Relaxed structures: P21/c La2SiO5(010) on C2/m Zn2V2O7(021)

2 cells of La2SiO5(010) on 3 of Zn2V2O7(021), with [001] along [1-12]; the film is strained by +4.9% and −4.1% in the plane and −0.4% along its normal. The learned potential PET-MAD placed the film on the substrate, for up to three pairs of terminations. DFT then relaxed up to 6 Å on each side of the interface, with the rest of the substrate held and the rest of the film rigid, and the same atoms of each slab alone.

The strained slab of P21/c La2SiO5(010) alone (40 La, 100 O and 20 Si atoms), relaxed in r2SCAN+rVV10:
160
Lattice="-2.0215 6.4144 0 -17.3229 -6.4144 0 0 0 32" pbc="T T F"
O -13.289 1.897 6.854
O -3.616 1.894 6.854
O -13.936 -5.068 7.527
O -17.847 -4.72 7.455
La -15.817 -3.627 7.504
O -6.285 1.346 7.528
O -10.197 1.695 7.457
La -8.167 2.788 7.505
O -17.367 -1.996 7.762
O -7.695 -1.995 7.761
Si -14.403 1.589 7.943
Si -4.731 1.589 7.944
La -9.813 -3.043 8.027
La -2.162 3.37 8.027
O -10.623 -0.787 8.33
O -2.972 5.627 8.329
Si -10.27 0.73 8.776
Si -0.597 0.73 8.775
O -12.225 -3.546 8.988
O -14.132 0.321 8.984
O -4.461 0.322 8.986
O -4.574 2.869 8.988
O -14.971 -2.431 9.328
La -16.47 -0.505 9.26
La -6.798 -0.505 9.261
O -7.321 3.984 9.327
O -16.425 -5.365 9.449
O -8.775 1.05 9.45
La -12.608 -1.342 9.675
La -4.956 5.073 9.675
O -11.477 1.228 9.764
O -1.804 1.227 9.764
O -10.329 -2.384 10.486
O -2.678 4.03 10.486
La -13.632 1.806 11.14
La -3.96 1.806 11.14
O -17.363 -2.061 11.205
O -7.691 -2.061 11.205
La -15.437 -3.741 11.257
O -15.969 0.833 11.3
O -6.297 0.833 11.3
La -7.787 2.674 11.257
O -13.063 -2.875 11.723
Si -9.24 -2.325 11.662
O -5.412 3.539 11.723
Si -1.59 4.089 11.662
O -12.996 -0.376 11.975
O -3.324 -0.375 11.975
O -11.498 2.744 12.548
O -1.826 2.744 12.548
O -9.52 -1.168 12.795
O -1.869 5.246 12.795
Si -13.301 -1.737 12.876
Si -5.651 4.678 12.876
O -16.297 -4.907 13.202
La -16.825 -0.354 13.182
La -7.153 -0.354 13.182
O -8.647 1.507 13.202
O -14.859 -2.058 13.293
O -7.209 4.356 13.293
La -11.02 0.563 13.397
La -1.348 0.563 13.397
O -12.289 -1.639 14.121
O -13.297 1.563 14.147
O -3.625 1.563 14.147
O -4.638 4.775 14.121
La -10.01 -2.645 14.867
La -2.359 3.769 14.867
O -15.871 1.152 14.97
O -6.198 1.152 14.97
La -15.813 -3.561 15.085
O -17.308 -1.7 15.062
O -7.636 -1.7 15.062
La -8.162 2.853 15.085
Si -14.312 1.467 15.389
Si -4.64 1.467 15.389
O -10.534 2.04 15.472
O -0.862 2.04 15.472
O -10.479 -0.463 15.712
O -2.828 5.951 15.712
O -12.059 -3.598 16.287
O -4.409 2.817 16.287
O -14.03 0.313 16.532
O -4.358 0.313 16.532
Si -10.246 0.885 16.612
Si -0.574 0.885 16.612
O -14.905 -2.36 16.935
La -16.399 -0.499 16.916
La -6.727 -0.499 16.916
O -7.254 4.054 16.935
O -16.337 -5.212 17.024
O -8.686 1.202 17.024
La -12.527 -1.417 17.133
La -4.876 4.997 17.133
O -10.247 -2.414 17.875
O -11.255 0.787 17.86
O -1.582 0.787 17.86
O -2.596 4.001 17.875
La -13.54 1.791 18.603
La -3.868 1.791 18.603
O -17.348 -2.01 18.708
O -7.676 -2.01 18.708
La -15.388 -3.705 18.821
O -15.918 0.846 18.8
O -6.246 0.846 18.8
La -7.737 2.709 18.821
Si -9.237 -2.322 19.122
Si -1.586 4.093 19.122
O -13.015 -2.89 19.204
O -5.364 3.524 19.204
O -13.074 -0.387 19.449
O -3.402 -0.387 19.449
O -11.555 2.733 20.021
O -1.883 2.733 20.021
Si -13.297 -1.734 20.333
O -9.477 -1.18 20.268
Si -5.646 4.681 20.333
O -1.827 5.234 20.268
O -16.247 -4.895 20.705
La -16.771 -0.316 20.739
La -7.099 -0.316 20.739
O -8.596 1.52 20.705
O -14.84 -2.01 20.785
O -7.189 4.404 20.785
La -10.929 0.554 20.853
La -1.257 0.554 20.853
O -12.2 -1.677 21.497
O -4.55 4.737 21.497
La -9.921 -2.714 22.325
O -13.082 1.13 22.25
O -3.41 1.13 22.25
La -2.27 3.701 22.325
O -15.793 1.289 22.58
O -6.12 1.289 22.58
La -15.733 -3.556 22.743
O -17.235 -1.612 22.66
O -7.563 -1.612 22.66
La -8.082 2.858 22.743
O -10.312 -0.508 22.996
O -10.426 2.037 23.016
O -0.754 2.037 23.016
O -2.662 5.907 22.996
Si -14.291 1.626 23.239
Si -4.619 1.626 23.239
O -11.923 -3.268 23.663
O -4.273 3.147 23.663
La -12.728 -1.02 23.969
La -3.055 -1.02 23.969
Si -10.152 0.765 24.049
Si -0.479 0.765 24.049
O -14.864 -2.063 24.265
O -7.213 4.351 24.265
O -16.252 -5.396 24.46
La -16.401 -0.439 24.513
La -6.728 -0.439 24.513
O -8.601 1.018 24.46
O -14.355 0.661 24.555
O -4.683 0.661 24.555
O -11.258 0.442 25.14
O -1.586 0.442 25.14
